Relaxed surfaces of Hf3NC2 (P-3m1)

Miller indices refer to the conventional cell with roughly a = 3.2 Å, c = 8.0 Å. A slab's termination, or an adsorbate's site, needn't be the most stable one. Unless it was free, the lattice is the bulk crystal's, which may come from another functional.

A (01-12) slab (10 C, 15 Hf and 5 N atoms), relaxed in r2SCAN:
30
Lattice="3.2575 0 0 0 9.7732 0 0 0 24.2631" pbc="T T F"
C 1.629 4.907 7.494
C 1.629 1.578 7.554
Hf 0 3.265 7.613
Hf 0 6.494 7.625
N 1.629 8.164 7.578
Hf 0 0.015 7.668
C 0 3.231 9.822
C 0 6.543 9.783
N 0 9.769 9.782
Hf 1.629 1.677 9.867
Hf 1.629 4.885 9.867
Hf 1.629 8.098 9.881
N 1.629 1.629 12.132
Hf 0 3.289 12.123
C 1.629 4.854 12.144
Hf 0 6.515 12.132
C 1.629 8.177 12.119
Hf 0 9.741 12.14
C 0 0.026 14.441
Hf 1.629 1.58 14.396
Hf 1.629 4.932 14.382
Hf 1.629 8.145 14.396
N 0 3.261 14.482
C 0 6.487 14.48
Hf 0 3.242 16.595
Hf 0 6.536 16.638
Hf 0 9.765 16.65
C 1.629 1.68 16.709
N 1.629 4.867 16.685
C 1.629 8.124 16.769

A (01-13) slab (24 C, 36 Hf and 12 N atoms), relaxed in r2SCAN:
72
Lattice="6.515 0 0 -1.6288 11.6322 0 0 0 26.6121" pbc="T T F"
N 4.89 11.281 7.627
Hf -0.09 9.928 7.902
Hf 3.35 9.93 7.908
C 1.631 8.396 8.082
C 4.887 8.399 8.169
Hf 0.009 6.821 8.579
Hf 3.251 6.818 8.574
C 4.888 5.196 8.836
C 1.629 5.2 8.857
Hf 0.001 3.705 9.259
Hf 3.259 3.702 9.27
N 1.649 2.114 9.485
N 4.868 2.115 9.501
Hf 0 0.476 9.56
Hf 3.258 0.538 9.809
C 0.005 10.526 10.015
C 3.254 10.527 10.012
Hf 1.629 8.929 10.409
Hf 4.888 8.894 10.457
C 0.002 7.268 10.739
C 3.256 7.271 10.741
Hf 4.888 5.746 11.098
Hf 1.629 5.757 11.092
N -0.003 4.096 11.343
N 3.261 4.109 11.349
Hf 1.606 2.461 11.76
Hf 4.911 2.455 11.759
C 3.257 0.934 11.95
C 0.001 0.936 11.977
Hf -0.015 10.961 12.303
Hf 3.271 10.961 12.313
C 1.632 9.336 12.661
C 4.883 9.34 12.674
Hf 0.002 7.796 12.96
Hf 3.256 7.795 12.964
N 1.631 6.158 13.309
N 4.884 6.157 13.303
Hf 3.259 4.52 13.648
Hf -0.002 4.519 13.652
C 1.632 2.976 13.938
C 4.883 2.979 13.951
Hf 0.015 1.354 14.309
Hf 3.244 1.354 14.299
C -0.001 11.379 14.635
C 3.258 11.382 14.662
Hf 1.604 9.86 14.853
Hf 4.909 9.854 14.852
N 0.003 8.22 15.269
N 3.254 8.206 15.264
Hf 1.627 6.569 15.514
Hf 4.886 6.558 15.52
C -0.002 5.047 15.874
C 3.259 5.044 15.871
Hf 1.627 3.421 16.155
Hf 4.886 3.386 16.203
C -0.005 1.789 16.597
C 3.261 1.788 16.6
Hf 4.886 0.145 16.803
Hf 1.628 0.207 17.052
N 1.647 10.2 17.111
N 4.866 10.201 17.127
Hf 3.256 8.613 17.342
Hf -0.001 8.61 17.353
C 1.627 7.119 17.777
C 4.886 7.115 17.755
Hf -0.009 5.495 18.033
Hf 3.264 5.497 18.038
C 1.628 3.916 18.443
C 4.884 3.919 18.53
Hf 0.09 2.387 18.711
Hf 3.165 2.385 18.704
N 1.625 1.034 18.985
